Relaxed structures: Pm-3m NbIr3(100) on Fm-3m Pb(100)

4 cells of NbIr3(100) on 5 of Pb(100), with [001] along [01-3]; the film is strained by +0.9% and +0.9% in the plane and −0.5% along its normal. The learned potential PET-MAD placed the film on the substrate, for up to three pairs of terminations. DFT then relaxed up to 6 Å on each side of the interface, with the rest of the substrate held and the rest of the film rigid, and the same atoms of each slab alone.

The interface (36 Ir, 12 Nb and 25 Pb atoms), relaxed in r2SCAN+rVV10:
73
Lattice="3.5091 7.0181 0 -7.0181 3.5091 0 0 0 35.84" pbc="T T F"
Pb -3.511 3.505 6.969
Pb -0.002 3.505 6.969
Pb -3.511 7.014 6.969
Pb -0.002 7.014 6.969
Pb 3.507 7.014 6.969
Pb -1.76 1.749 9.339
Pb -5.269 5.258 9.339
Pb -1.76 5.258 9.339
Pb 1.749 5.258 9.339
Pb -1.76 8.767 9.339
Pb 0 0 11.902
Pb -3.509 3.509 11.902
Pb 0 3.509 11.902
Pb -3.509 7.018 11.902
Pb 0 7.018 11.902
Pb -1.742 1.756 14.204
Pb 1.756 5.247 14.203
Pb -5.262 5.262 14.2
Pb -1.772 5.259 14.207
Pb -1.759 8.786 14.209
Pb 0.008 7.048 16.936
Pb -0.546 0.968 17.159
Pb -4.437 2.985 17.156
Pb 0.947 4.095 17.16
Pb -2.945 6.112 17.157
Ir -2.613 1.792 19.216
Ir -0.878 5.287 19.217
Ir 1.77 6.162 19.216
Ir -1.752 7.936 19.216
Ir 0.002 2.658 19.298
Ir -6.126 3.533 19.298
Ir -3.493 4.422 19.298
Ir -4.382 7.055 19.299
Nb -1.746 3.54 21.009
Nb -5.255 5.294 21.007
Nb 0.009 7.049 20.958
Nb -3.5 8.804 21.009
Ir -0.89 0.899 21.107
Ir -4.368 2.641 21.108
Ir 0.877 4.439 21.107
Ir -2.601 6.181 21.108
Ir -2.626 1.78 23.063
Ir 0.009 2.664 23.067
Ir -6.133 3.539 23.067
Ir -3.5 4.416 23.067
Ir -0.865 5.299 23.063
Ir 1.759 6.175 23.063
Ir -4.376 7.049 23.067
Ir -1.741 7.923 23.063
Nb -1.745 3.54 24.91
Nb -5.254 5.295 24.91
Nb 0.009 7.049 24.91
Nb -3.5 8.804 24.91
Ir -0.868 0.908 24.965
Ir -4.377 2.663 24.965
Ir 0.887 4.417 24.965
Ir -2.622 6.172 24.965
Ir -2.624 1.782 26.92
Ir 0.01 2.662 26.922
Ir -6.133 3.536 26.92
Ir -3.499 4.417 26.922
Ir -0.869 5.291 26.92
Ir 1.765 6.171 26.922
Ir -4.378 7.045 26.92
Ir -1.744 7.926 26.922
Ir -0.865 0.907 28.767
Ir -4.374 2.662 28.767
Nb -1.745 3.54 28.772
Ir 0.89 4.416 28.767
Nb -5.254 5.295 28.772
Ir -2.619 6.171 28.767
Nb 0.01 7.049 28.772
Nb -3.499 8.804 28.772

The strained slab of Pm-3m NbIr3(100) alone (36 Ir and 12 Nb atoms), relaxed in r2SCAN+rVV10:
48
Lattice="3.5091 7.0181 0 -7.0181 3.5091 0 0 0 23.04" pbc="T T F"
Ir -2.624 1.789 6.79
Ir 0.008 2.666 6.79
Ir -6.133 3.543 6.79
Ir -3.501 4.42 6.79
Ir -0.869 5.298 6.79
Ir 1.762 6.175 6.79
Ir -4.378 7.052 6.79
Ir -1.746 7.929 6.79
Nb -1.747 3.543 8.503
Nb -5.256 5.298 8.503
Nb 0.008 7.052 8.503
Nb -3.501 8.807 8.503
Ir -0.869 0.912 8.602
Ir -4.378 2.666 8.602
Ir 0.885 4.421 8.602
Ir -2.624 6.175 8.602
Ir -2.624 1.789 10.554
Ir 0.008 2.666 10.554
Ir -6.133 3.543 10.554
Ir -3.501 4.421 10.554
Ir -0.87 5.298 10.554
Ir 1.762 6.175 10.554
Ir -4.379 7.052 10.554
Ir -1.747 7.93 10.554
Nb -1.747 3.544 12.404
Nb -5.256 5.298 12.404
Nb 0.007 7.053 12.404
Nb -3.502 8.807 12.404
Ir -0.87 0.912 12.459
Ir -4.379 2.666 12.459
Ir 0.885 4.421 12.459
Ir -2.624 6.175 12.459
Ir -2.626 1.786 14.414
Ir 0.008 2.666 14.416
Ir -6.135 3.54 14.414
Ir -3.501 4.421 14.416
Ir -0.871 5.295 14.414
Ir 1.763 6.175 14.416
Ir -4.38 7.049 14.414
Ir -1.746 7.93 14.416
Ir -0.867 0.911 16.261
Ir -4.376 2.665 16.261
Nb -1.747 3.544 16.265
Ir 0.888 4.42 16.261
Nb -5.256 5.298 16.265
Ir -2.621 6.174 16.261
Nb 0.008 7.053 16.265
Nb -3.501 8.807 16.265

The interface (36 Ir, 12 Nb and 25 Pb atoms), relaxed in r2SCAN+rVV10:
73
Lattice="3.5091 7.0181 0 -7.0181 3.5091 0 0 0 35.84" pbc="T T F"
Pb -3.511 3.505 6.949
Pb -0.002 3.505 6.949
Pb -3.511 7.014 6.949
Pb -0.002 7.014 6.949
Pb 3.507 7.014 6.949
Pb -1.76 1.749 9.319
Pb -5.269 5.258 9.319
Pb -1.76 5.258 9.319
Pb 1.749 5.258 9.319
Pb -1.76 8.767 9.319
Pb 0 0 11.882
Pb -3.509 3.509 11.882
Pb 0 3.509 11.882
Pb -3.509 7.018 11.882
Pb 0 7.018 11.882
Pb -1.758 1.755 14.095
Pb -5.227 5.247 14.229
Pb 1.736 5.225 14.231
Pb -1.739 5.301 14.227
Pb -1.794 8.79 14.23
Pb -3.506 7.02 16.718
Pb 0.229 0.668 16.973
Pb -3.744 2.874 16.971
Pb -0.655 3.757 16.973
Pb 0.648 6.802 16.971
Ir -1.757 1.773 19.217
Nb 0.937 2.661 19.304
Ir -5.266 3.527 19.285
Nb -2.646 4.467 19.304
Ir -0.003 5.282 19.285
Nb 2.64 6.097 19.304
Nb -0.942 7.902 19.304
Ir -3.512 7.037 19.352
Ir -0.015 0.901 21.125
Ir -3.499 2.645 21.124
Ir -0.885 3.514 21.124
Ir 0.88 7.049 21.124
Ir 1.74 4.409 21.173
Ir -4.394 5.27 21.173
Ir -1.745 6.154 21.173
Ir -2.63 8.803 21.173
Ir -1.757 1.773 23.101
Ir -5.266 3.527 23.114
Ir -0.003 5.282 23.114
Ir -3.512 7.037 23.119
Nb 0.867 2.648 23.159
Nb -2.632 4.397 23.159
Nb 2.627 6.167 23.159
Nb -0.872 7.916 23.159
Ir -0.003 0.895 25.017
Ir -3.512 2.65 25.017
Ir -0.88 3.527 25.017
Ir 1.751 4.404 25.017
Ir -4.389 5.282 25.017
Ir -1.758 6.159 25.017
Ir 0.875 7.037 25.017
Ir -2.634 8.791 25.017
Ir -1.757 1.772 26.987
Ir -5.266 3.527 26.987
Ir -0.002 5.281 26.987
Ir -3.511 7.036 26.987
Nb 0.877 2.651 27.052
Nb -2.632 4.406 27.052
Nb 2.632 6.161 27.052
Nb -0.877 7.915 27.052
Ir 0.001 0.896 28.792
Ir -3.509 2.651 28.792
Ir -0.877 3.524 28.792
Ir 1.755 4.405 28.792
Ir -4.386 5.279 28.792
Ir -1.754 6.16 28.792
Ir 0.878 7.033 28.792
Ir -2.631 8.788 28.792

The strained slab of Pm-3m NbIr3(100) alone (36 Ir and 12 Nb atoms), relaxed in r2SCAN+rVV10:
48
Lattice="3.5091 7.0181 0 -7.0181 3.5091 0 0 0 23.04" pbc="T T F"
Ir -1.759 1.777 6.832
Nb 0.872 2.655 6.772
Ir -5.268 3.531 6.832
Nb -2.636 4.409 6.772
Ir -0.004 5.286 6.832
Nb 2.627 6.163 6.772
Ir -3.513 7.04 6.832
Nb -0.882 7.918 6.772
Ir -0.004 0.899 8.637
Ir -3.513 2.654 8.637
Ir -0.881 3.531 8.636
Ir 1.75 4.408 8.637
Ir -4.391 5.286 8.636
Ir -1.759 6.163 8.637
Ir 0.873 7.04 8.636
Ir -2.636 8.795 8.636
Ir -1.759 1.777 10.612
Nb 0.873 2.654 10.618
Ir -5.268 3.531 10.612
Nb -2.636 4.409 10.618
Ir -0.004 5.286 10.612
Nb 2.627 6.163 10.618
Ir -3.513 7.04 10.612
Nb -0.881 7.918 10.618
Ir -0.005 0.899 12.493
Ir -3.514 2.654 12.493
Ir -0.881 3.531 12.492
Ir 1.749 4.408 12.493
Ir -4.391 5.286 12.492
Ir -1.76 6.163 12.493
Ir 0.873 7.04 12.492
Ir -2.636 8.795 12.492
Ir -1.758 1.776 14.462
Nb 0.875 2.655 14.528
Ir -5.268 3.531 14.462
Nb -2.634 4.41 14.528
Ir -0.004 5.285 14.462
Nb 2.63 6.165 14.528
Ir -3.513 7.04 14.462
Nb -0.879 7.919 14.528
Ir -0.001 0.9 16.268
Ir -3.51 2.655 16.268
Ir -0.879 3.528 16.268
Ir 1.753 4.409 16.268
Ir -4.388 5.283 16.268
Ir -1.756 6.164 16.268
Ir 0.876 7.037 16.268
Ir -2.633 8.792 16.268
